Relaxed structures: amorphous Hf42Te58 oxide

A learned potential made each cell by melting and quenching, and DFT then relaxed it at 0 K.

A cell of the glass, with its volume free (Hf14O66Te19), relaxed in r2SCAN+rVV10:
99
Lattice="11.3902 0 0 0 11.3902 0 0 0 11.3902" pbc="T T T"
Hf 1.159 1.549 0.114
O 9.707 9.787 0.215
Te 9.854 7.837 0.265
O 4.073 5.196 0.489
O 2.518 3.243 0.635
O 8.795 3.241 0.634
O 6.935 9.84 0.655
O 6.644 1.759 0.766
O 8.209 7.282 1.009
Te 10.351 4.171 1.09
Hf 2.443 10 1.223
O 0.522 11.129 1.215
Hf 5.748 11.288 1.517
Te 10.03 10.991 1.685
Hf 7.042 3.51 1.806
O 4.302 9.947 1.763
O 0.191 2.272 1.914
Te 2.925 4.538 1.954
O 6.666 5.489 2.278
O 4.613 3.763 2.492
Te 6.883 7.309 2.647
O 4.513 1.063 2.71
O 1.748 9.311 2.921
O 10.14 9.518 2.895
O 7.154 11.161 2.987
O 2.424 2.937 3.25
O 8.579 3.725 3.171
O 10.697 0.42 3.64
O 8.372 7.051 3.704
Te 0.547 1.939 3.803
O 6.381 2.784 3.763
O 1.781 0.498 3.909
Te 4.3 2.438 3.893
Hf 0.51 10.093 4.207
O 5.741 6.86 4.385
O 3.246 5.198 4.565
Te 7.486 4.161 4.743
Te 0.377 6.09 4.704
O 0.024 8.079 4.684
Te 7.701 11.263 4.773
Te 4.018 7.346 4.995
Hf 9.401 8.165 5.044
O 7.609 9.356 5.004
O 10.045 6.073 5.409
O 0.776 4.276 5.571
O 10.12 10.122 5.631
O 6.026 11.321 5.642
O 8.187 2.807 5.793
O 4.579 8.946 5.84
O 1.447 10.164 6.029
O 5.569 4.09 6.183
O 1.586 6.502 6.211
Te 2.526 4.744 6.317
Te 2.725 0.098 6.406
O 1.565 1.598 6.418
O 4.176 6.402 6.697
Hf 6.121 9.581 6.929
O 9.323 8.149 7.015
Te 5.924 2.252 7.235
O 7.856 5.282 7.167
O 10.394 0.765 7.423
O 8.022 10.569 7.437
Te 9.385 3.822 7.549
O 6.634 7.654 7.496
Te 9.887 10.327 7.534
O 4.11 1.873 7.617
Hf 5.848 5.591 7.665
O 2.342 0.007 8.308
Hf 8.501 6.95 8.332
Hf 0.659 1.525 8.377
O 11.273 3.367 8.419
O 5.01 10.353 8.369
O 6.046 3.679 8.538
O 9.948 5.493 8.477
O 2.089 4.893 8.695
O 6.265 1.177 8.943
O 8.526 3.033 9.017
O 0.433 7.181 9.398
Hf 3.989 0.779 9.519
O 4.623 5.582 9.519
O 7.029 6.09 9.487
Hf 0.199 5.038 9.614
O 2.198 2.278 9.682
O 9.113 7.951 9.945
Te 2.208 7.295 9.964
O 0.008 0.84 10.104
Hf 6.842 2.609 10.22
Hf 3.278 4.031 10.212
Te 6.33 9.682 10.23
O 4.66 2.546 10.352
O 5.163 8.229 10.418
O 5.186 11.109 10.832
O 1.781 5.706 11.006
Te 5.823 6.139 10.98
O 0.042 3.468 11.078
O 10.161 5.59 11.174
O 2.742 0.278 11.318
O 6.518 4.309 11.305
O 1.972 8.498 11.389

A cell of the glass, with its volume free (Hf14O66Te19), relaxed in r2SCAN+rVV10:
99
Lattice="11.5878 0 0 0 11.5878 0 0 0 11.5878" pbc="T T T"
Hf 0.27 6.06 0.015
O 7.798 6.378 0.037
O 7.06 9.688 0.027
O 9.162 1.115 0.211
Te 1.538 9.638 0.256
O 8.055 3.734 0.658
Hf 5.237 8.905 0.989
O 3.102 8.977 1.033
Hf 6.422 5.363 1.09
O 5.223 6.957 1.075
O 5.366 3.536 1.158
O 5.12 11.144 1.177
O 10.367 6.326 1.323
Hf 1.627 3.222 1.392
O 1.543 5.408 1.418
Te 8.553 9.789 1.357
Te 7.994 2.105 1.514
O 0.646 1.368 1.595
O 3.347 1.872 1.867
O 7.15 8.695 2.205
Te 3.786 0.064 2.393
O 9.845 8.799 2.542
O 9.39 2.134 2.733
Te 3.12 6.011 2.725
O 7.61 5.713 2.808
O 0.123 3.467 2.943
O 2.85 4.081 2.869
Hf 4.67 3.09 3.034
Te 10.044 6.949 3.025
O 4.964 5.242 3.138
O 4.822 9.221 3.103
Te 11.339 1.624 3.242
O 5.167 1.019 3.394
O 0.269 7.155 3.449
O 6.741 3.243 3.517
Te 6.066 8.17 4.042
O 1.566 1.774 4.331
Te 7.091 4.867 4.411
O 2.545 6.236 4.523
O 8.846 4.481 4.938
O 3.503 11.326 4.89
O 4.339 2.961 5.08
O 7.332 9.171 5.068
Te 1.319 3.46 5.213
Hf 0.913 7.092 5.393
Hf 4.969 0.964 5.551
O 10.546 8.077 5.632
O 4.959 8.447 5.643
O 11.201 2.828 5.733
O 1.689 8.95 5.746
Te 9.892 9.812 5.806
O 6.978 1.259 5.935
Hf 3.475 9.817 6.125
O 11.49 5.503 6.243
Hf 9.876 4.121 6.61
O 5.3 10.756 6.719
O 2.174 3.204 6.898
Hf 6.551 9.276 7.049
O 11.219 10.419 6.963
Hf 4.16 3.764 7.068
O 6.336 3.857 7.1
O 4.012 5.831 7.067
O 8.675 9.485 7.238
O 4.75 1.808 7.352
O 8.796 2.65 7.438
O 1.147 7.243 7.488
Te 6.955 2.144 7.604
O 2.347 10.851 7.603
O 9.324 5.757 7.713
O 3.31 8.571 7.923
Hf 1.013 9.199 7.859
O 5.875 7.642 8.002
Hf 11.183 6.264 8.327
O 11.057 4.012 8.513
Te 4.191 7.01 8.519
O 10.857 8.398 8.793
O 7.011 10.168 8.906
O 3.918 3.846 9.038
O 8.135 7.674 9.349
O 4.377 11.557 9.256
Te 2.516 0.105 9.44
Hf 9.188 9.339 9.43
O 9.548 11.371 9.449
Te 0.98 3.544 9.575
O 1.121 5.538 9.658
O 1.492 9.967 9.776
O 11.513 1.618 9.941
Te 8.308 5.901 9.881
Te 9.651 1.558 9.973
O 10.198 6.087 10.23
Te 5.926 10.891 10.321
O 4.873 9.361 10.576
Te 4.703 3.311 10.717
O 5.623 4.953 10.711
O 1.065 7.836 11.303
O 2.939 3.537 11.404
O 0.29 3.835 11.383
O 9.57 9.222 11.439
O 2.613 11.337 11.399

A cell of the glass, with its volume free (Hf14O68Te20), relaxed in r2SCAN+rVV10:
102
Lattice="11.7416 0 0 0 11.7416 0 0 0 11.7416" pbc="T T T"
Hf 4.21 3.87 0.018
Hf 9.141 9.65 0.159
Hf 5.313 0.547 0.288
O 9.719 7.826 0.718
O 4.971 5.642 1.033
O 2.584 9.678 1.068
O 6.724 11.181 1.063
O 5.394 2.488 1.37
Te 9.883 0.894 1.505
O 8.038 4.593 1.519
O 0.651 5.075 1.486
Hf 8.266 6.879 1.722
O 8.194 1.645 1.793
O 7.842 8.932 1.811
O 4.043 0.286 1.885
O 3.228 3.926 1.895
O 9.585 10.842 1.884
Hf 7.086 3.165 2.523
Te 1.15 8.587 2.492
O 5.218 9.471 2.502
O 1.457 2.312 2.56
Te 6.891 10.254 2.767
Hf 3.749 2.124 2.878
Te 4.909 5.998 2.877
O 6.517 6.919 2.857
Te 1.418 4.13 2.98
Hf 3.504 10.395 3.065
O 2.812 8.239 3.263
O 1.301 10.303 3.263
O 10.997 3.817 3.44
O 5.75 4.424 3.365
O 9.399 6.671 3.412
O 10.204 1.079 3.502
O 5.62 1.882 3.923
O 2.825 0.556 4.017
O 0.228 7.735 4.054
O 8.288 3.124 4.192
O 3.233 3.327 4.368
Te 10.069 2.654 4.55
O 7.478 9.003 4.505
Te 10.155 7.764 4.699
O 4.474 10.506 4.808
Te 1.355 0.391 5.177
Te 6.53 7.898 5.65
Te 5.982 2.113 5.782
O 10.502 6.404 5.912
O 1.542 2.09 6.016
O 3.187 5.655 6.028
O 5.341 3.884 6.08
Hf 3.125 3.574 6.306
O 2.178 11.049 6.44
O 4.278 1.651 6.494
O 7.706 4.725 6.638
O 8.101 7.433 6.597
Te 2.077 7.021 6.712
Hf 4.119 10.255 6.69
O 3.321 8.399 6.772
O 5.952 9.243 6.806
O 10.235 3.916 7.209
O 1.349 4.227 7.3
Hf 9.275 5.837 7.485
Te 11.718 2.958 7.793
Te 6.417 4.519 7.992
O 6.359 2.601 8.224
O 4.735 11.456 8.157
O 3.678 3.546 8.35
O 2.372 6.588 8.495
O 11.038 5.988 8.58
Hf 4.504 1.56 8.802
O 2.426 1.321 8.985
O 9.001 7.305 9.037
O 8.076 4.808 9.066
Te 7.645 8.693 9.061
O 6.247 7.307 9.152
O 0.257 8.469 9.176
Hf 2.307 4.763 9.32
O 0.38 3.675 9.485
Te 11.393 10.271 9.571
O 9.438 9.815 9.703
Te 8.336 1.046 9.928
Te 10.98 6.982 10.141
O 11.615 1.028 10.21
O 1.66 10.736 10.173
O 6.525 0.786 10.273
O 3.889 5.462 10.411
Te 1.673 0.867 10.642
O 0.863 5.787 10.743
O 4.339 2.018 10.801
O 8.637 2.622 10.853
O 6.094 4.348 10.853
Hf 5.562 6.593 10.897
O 7.417 9.045 10.886
O 4.224 10.922 11.028
O 2.212 3.656 11.136
Hf 8.091 4.563 11.126
Te 3.248 9.317 11.082
O 10.153 5.097 11.2
O 9.016 0.096 11.394
O 11.195 9.998 11.426
Te 0.143 4.139 11.569
O 7.467 6.47 11.612
O 4.67 8.192 11.64

A cell of the glass, with its volume free (Hf14O66Te19), relaxed in r2SCAN+rVV10:
99
Lattice="11.3402 0 0 0 11.3402 0 0 0 11.3402" pbc="T T T"
O 1.812 1.79 0.071
O 2.035 8.01 0.114
Te 3.479 0.913 0.261
O 0.198 6.24 0.645
Te 8.719 8.195 0.6
O 7.355 9.513 0.553
Te 0.768 10.073 0.578
O 2.86 5.32 0.693
O 10.055 9.801 0.789
O 9.295 4.689 1.042
O 2.713 10.662 1.002
O 7.309 6.899 1.245
Te 10.621 3.493 1.376
O 0.243 0.301 1.501
O 6.485 1.942 1.5
Hf 9.493 0.225 1.799
Hf 6.29 11.091 1.814
Hf 1.561 6.926 1.914
Te 4.136 5.431 2.087
O 3.681 7.437 2.078
O 9.571 2.197 2.222
O 0.888 8.955 2.158
O 6.741 4.491 2.299
O 5.13 9.628 2.292
O 9.112 8.237 2.566
O 4.364 3.358 2.929
O 7.977 10.96 2.866
Te 7.646 6.024 3.004
Te 6.188 2.742 3.144
O 2.568 5.433 3.168
O 5.377 0.792 3.417
O 0.018 6.707 3.399
O 6.083 6.91 3.602
Hf 4.717 8.409 3.717
O 10.465 11.087 3.761
Te 0.955 0.117 3.915
Te 10.524 8.327 3.872
Te 2.286 3.059 4.283
O 0.614 1.897 4.642
O 3.689 10.042 4.578
O 3.029 7.618 4.747
O 7.587 4.902 4.894
O 6.199 9.492 4.92
O 3.185 1.555 4.958
O 9.006 8.046 5.093
Hf 4.799 0.258 5.259
Te 7.968 9.893 5.375
O 4.896 5.277 5.558
O 1.104 10.472 5.56
O 2.219 4.229 5.748
O 6.799 0.3 6.097
Hf 3.185 6.111 6.158
Hf 2.805 9.224 6.238
Te 6.598 5.024 6.464
O 4.977 1.931 6.7
O 4.269 7.934 6.847
Te 10.222 3.744 6.911
O 1.645 7.531 6.948
O 6.669 6.824 6.964
O 3.8 10.871 6.953
O 7.867 9.363 7.193
O 9.042 5.03 7.474
Te 0.142 11.329 7.527
Te 6.803 1.565 7.568
O 1.526 1.353 7.718
O 9.441 2.2 7.672
O 10.637 9.136 7.744
Hf 3.63 1.191 8.101
O 3.827 5.679 8.111
O 1.508 10.126 8.071
Te 9.087 8.139 8.201
O 0.114 3.817 8.347
Hf 5.258 7.238 8.464
O 8.021 0.345 8.671
Hf 1.143 8.184 8.728
O 5.618 0.697 8.797
O 2.992 2.975 9.054
O 3.136 8.569 9.227
O 6.652 5.745 9.272
O 11.031 0.673 9.357
O 1.541 6.233 9.39
O 5.821 8.926 9.366
Hf 1.063 2.395 9.626
O 10.745 7.52 9.636
O 8.562 9.151 9.687
O 3.221 0.287 9.849
Hf 9.122 1.659 9.815
O 7.622 3.054 9.775
Hf 3.205 4.881 9.933
Hf 6.871 10.479 9.98
Te 11.243 5.609 10.211
O 4.433 6.714 10.457
O 4.977 3.982 10.6
O 1.281 4.185 10.58
Te 6.786 4.533 10.692
O 10.543 2.668 10.932
Te 3.848 8.456 11.004
O 8.466 0.55 11.32
O 5.501 11.162 11.285

A cell of the glass, with its volume free (Hf14O66Te19), relaxed in r2SCAN+rVV10:
99
Lattice="11.3801 0 0 0 11.3801 0 0 0 11.3801" pbc="T T T"
Te 8.985 7.714 0.034
O 9.616 11.007 0.309
O 0.686 7.547 0.37
Hf 7.475 11.114 0.536
O 0.371 0.691 0.586
Hf 0.825 5.424 0.65
O 6.742 4.115 0.76
Te 5.346 5.38 0.917
O 5.963 1.267 1.094
Hf 1.999 1.788 1.06
O 3.387 0.33 1.208
O 5.827 10.153 1.345
O 1.759 3.731 1.541
O 8.16 6.844 1.477
O 2.318 6.201 1.805
Hf 7.441 2.54 1.953
O 9.521 2.762 2.063
O 4.459 4.243 2.099
O 8.227 0.554 2.235
Hf 10.347 0.695 2.191
O 10.941 5.393 2.355
Te 4.822 11.328 2.368
O 0.862 1.437 2.844
O 10.23 10.15 2.867
Hf 2.696 4.77 3.012
O 3.742 9.666 3.041
O 7.465 8.949 3.183
O 3.339 2.221 3.38
O 8.407 4.851 3.408
Te 10.133 4.093 3.486
O 5.82 6.398 3.514
Hf 7.72 6.863 3.454
O 6.47 2.465 3.627
Te 8.879 9.734 4.131
Te 0.214 7.143 4.206
O 9.482 7.891 4.211
O 10.026 1.172 4.306
O 1.442 3.698 4.42
Te 1.858 1.839 4.544
O 1.866 6.176 4.615
O 3.923 4.802 4.716
Hf 5.015 3.047 4.803
Te 3.242 9.389 4.83
O 10.603 5.686 5.023
O 3.714 11.175 5.291
Hf 5.215 6.287 5.442
O 4.626 8.278 5.381
O 7.241 6.935 5.622
O 0.282 8.306 5.701
O 6.205 4.439 5.758
O 3.299 2.469 5.922
O 9.488 3.326 6.003
Te 10.166 1.378 6.152
Hf 2.245 4.752 6.289
O 10.523 10.688 6.273
O 5.73 2.061 6.42
O 8.319 1.21 6.575
Hf 7.499 3.197 6.777
O 8.721 8.902 6.822
O 0.714 3.438 6.868
Hf 4.167 0.801 7.042
O 3.833 5.918 7.024
Hf 10.589 4.917 7.055
O 5.89 10.898 7.062
O 8.328 5.048 7.283
O 0.974 5.911 7.257
Te 10.617 9.062 7.282
Te 7.963 6.953 7.459
O 9.897 6.906 7.61
O 3.374 10.337 7.84
O 2.214 1.227 7.985
Te 7.404 10.686 8.059
O 2.902 3.984 8.325
O 7.248 2.835 8.729
O 10.262 4.036 8.849
O 6.821 9.008 8.782
Te 1.542 2.735 8.887
O 5.235 6.979 8.954
O 4.598 0.971 9.081
Hf 3.487 5.932 9.086
O 9.75 9.938 9.18
O 2.746 7.857 9.533
Te 3.378 10.876 9.622
O 6.912 0.223 9.88
Te 0.903 7.685 9.913
O 1.609 5.69 10.128
Te 6.306 2.106 10.21
O 7.81 6.901 10.171
O 4.762 9.768 10.247
Te 10.861 11.167 10.23
Te 5.926 8.167 10.272
O 0.843 9.845 10.287
O 2.441 2.195 10.543
Te 9.577 4.169 10.575
O 4.407 4.982 10.7
O 10.205 5.935 10.976
O 7.96 1.924 11.26
O 11.178 3.603 11.332
O 7.67 9.189 11.318

A cell of the glass, with its volume free (Hf14O68Te20), relaxed in r2SCAN+rVV10:
102
Lattice="11.6033 0 0 0 11.6033 0 0 0 11.6033" pbc="T T T"
Hf 5.148 4.654 0.15
Hf 2.503 7.715 0.163
O 7.545 10.741 0.166
O 3.411 5.751 0.292
O 4.657 11.513 0.304
Te 8.511 2.405 0.378
O 10.158 1.462 0.494
O 2.19 9.68 0.46
O 9.304 4.056 0.648
O 1.301 3.795 0.75
Hf 4.008 1.717 0.808
Hf 8.347 5.936 0.761
Hf 0.473 1.831 0.917
O 6.099 6.271 0.991
O 6.63 3.501 1.238
O 10.173 6.379 1.237
O 7.948 8.079 1.298
O 4.181 8.226 1.377
O 0.501 11.45 1.386
O 4.03 3.608 1.675
O 1.479 6.695 1.699
O 11.112 9.139 1.867
Te 8.028 9.815 1.902
Hf 2.582 4.988 2.015
O 2.483 1.192 2.105
O 6.147 9.89 2.16
O 8.259 1.902 2.288
O 5.475 1.351 2.355
Te 5.356 7.327 2.488
Hf 11.293 7.333 2.487
Te 2.173 10.928 2.537
O 7.851 5.437 2.788
O 11.594 2.17 2.884
Te 6.624 2.672 2.979
O 4.031 6.071 3.093
Te 10.734 0.179 3.539
O 10.417 4.626 3.696
O 1.733 4.62 3.857
O 9.687 7.24 3.881
O 3.674 11.299 3.904
O 0.94 11.338 3.992
O 7.647 9.587 4.249
Te 5.459 10.672 4.164
Te 8.935 5.582 4.279
O 0.819 7.242 4.294
O 4.785 8.842 4.321
O 7.388 1.367 4.731
Hf 11.559 3.233 4.735
O 10.21 10.461 4.893
O 10.629 1.31 5.104
Te 1.949 6.101 5.178
O 1.555 2.355 5.546
Te 3.384 2.077 5.58
Te 8.562 8.886 5.737
O 0.603 4.989 5.974
O 5.341 10.451 6.166
O 10.278 3.574 6.339
Te 7.374 2.182 6.435
O 6.946 8.068 6.384
Hf 4.886 8.474 6.37
O 3.28 0.566 6.611
O 2.84 8.931 6.597
Hf 10.369 11.484 6.707
O 3.719 3.395 6.91
O 5.986 1.177 7.11
O 1.009 7.117 7.093
O 0.316 10.2 7.135
O 8.737 10.262 7.065
Te 10.992 6.157 7.192
O 8.862 1.4 7.328
O 4.656 6.733 7.475
O 11.291 1.19 7.922
Te 1.606 9.143 7.996
Hf 4.742 11.364 7.956
Hf 10.399 2.904 8.18
O 4.986 9.194 8.314
O 6.218 3.41 8.476
O 11.338 4.867 8.527
O 10.435 7.656 8.499
O 2.779 10.733 8.767
Hf 4.186 3.333 8.893
O 3.867 1.367 9.005
Te 7.305 4.833 9.008
O 8.771 3.673 9.065
Te 4.994 7.312 9.233
Te 1.786 0.778 9.366
O 2.338 3.954 9.531
Te 8.995 8.363 9.521
O 6.046 11.323 9.583
O 4.908 5.291 9.697
O 3.278 7.666 9.839
O 0.542 11.154 10.134
O 11.513 2.945 10.218
O 8.642 6.762 10.436
Te 0.869 4.546 10.514
O 9.919 9.397 10.716
O 4.695 2.873 10.888
O 7.136 4.717 10.861
O 0.709 7.947 10.951
Te 5.792 10.299 11.109
O 2.198 1.367 11.21
Hf 0.202 9.761 11.595
